Relaxed structures: P63/mmc YSF(0001) on P63/mmc InSe(0001)

2 cells of YSF(0001) on 2 of InSe(0001), with [1-210] along [11-20]; the film is strained by +0.0% and +0.0% in the plane and +0.1% along its normal. The learned potential PET-MAD placed the film on the substrate, for up to three pairs of terminations. DFT then relaxed up to 6 Å on each side of the interface, with the rest of the substrate held and the rest of the film rigid, and the same atoms of each slab alone.

The interface (12 F, 12 In, 12 S, 12 Se and 12 Y atoms), relaxed in r2SCAN+rVV10:
60
Lattice="4.0256 0 0 0 6.9726 0 0 0 64" pbc="T T F"
Se 0.006 2.33 7.135
Se 2.019 5.816 7.135
In 2.019 1.17 8.404
In 0.006 4.656 8.404
In 2.013 1.162 11.202
In 0 4.648 11.202
Se 0 2.324 12.47
Se 2.013 5.81 12.47
Se 2.013 1.162 15.598
Se 0 4.648 15.598
In 0 2.324 16.866
In 2.013 5.81 16.866
In 0 2.324 19.657
In 2.013 5.81 19.657
Se 2.013 1.162 20.925
Se 0 4.648 20.925
Se 0 2.324 24.054
Se 2.013 5.81 24.054
In 2.013 1.169 25.34
In 0 4.643 25.297
In 2.007 1.19 28.145
In 4.019 4.523 28.064
Se 2.006 5.744 29.25
Se 4.02 2.286 29.436
F 1.993 0.991 31.572
F 4.008 5.459 31.792
Y 1.995 6.129 32.377
S 4.002 0.35 34.242
S 1.989 4.032 34.323
Y 1.988 1.646 35.653
Y 4.001 5.084 35.855
S 4.001 2.707 37.172
S 1.988 6.34 37.212
F 3.999 0.445 39.929
F 1.986 1.607 39.929
Y 3.999 2.769 39.929
F 1.986 3.931 39.929
F 3.999 5.093 39.929
Y 1.986 6.256 39.929
S 3.999 2.769 42.666
S 1.986 6.256 42.666
Y 1.986 1.607 44.11
Y 3.999 5.093 44.11
S 3.999 0.445 45.553
S 1.986 3.931 45.553
Y 3.999 0.445 48.291
F 1.986 1.607 48.291
F 3.999 2.769 48.291
Y 1.986 3.931 48.291
F 3.999 5.093 48.291
F 1.986 6.256 48.291
S 3.999 0.445 51.028
S 1.986 3.931 51.028
Y 4 5.03 52.431
Y 1.987 1.668 52.512
S 4.001 2.796 53.885
S 1.986 6.241 53.949
Y 1.992 5.963 56.455
F 4.01 4.787 56.748
F 0.003 0.167 56.847

The strained slab of P63/mmc YSF(0001) alone (12 F, 12 S and 12 Y atoms), relaxed in r2SCAN+rVV10:
36
Lattice="4.0256 0 0 0 6.9726 0 0 0 40.32" pbc="T T F"
F 1.975 0.866 7.446
F 3.987 5.476 7.72
Y 1.974 6.106 8.378
S 3.985 0.325 10.242
S 1.972 4.01 10.344
Y 1.972 1.626 11.666
Y 3.985 5.065 11.87
S 3.984 2.686 13.186
S 1.971 6.323 13.228
F 3.977 0.422 15.946
F 1.964 1.584 15.946
Y 3.977 2.746 15.946
F 1.964 3.908 15.946
F 3.977 5.07 15.946
Y 1.964 6.232 15.946
S 3.977 2.746 18.684
S 1.964 6.232 18.684
Y 1.964 1.584 20.128
Y 3.977 5.07 20.128
S 3.977 0.422 21.571
S 1.964 3.908 21.571
Y 3.977 0.422 24.309
F 1.964 1.584 24.309
F 3.977 2.746 24.309
Y 1.964 3.908 24.309
F 3.977 5.07 24.309
F 1.964 6.232 24.309
S 3.977 0.422 27.046
S 1.964 3.908 27.046
Y 3.978 5.006 28.449
Y 1.965 1.645 28.53
S 3.979 2.773 29.903
S 1.964 6.217 29.967
Y 1.97 5.94 32.473
F 3.988 4.763 32.766
F 4.006 0.143 32.865
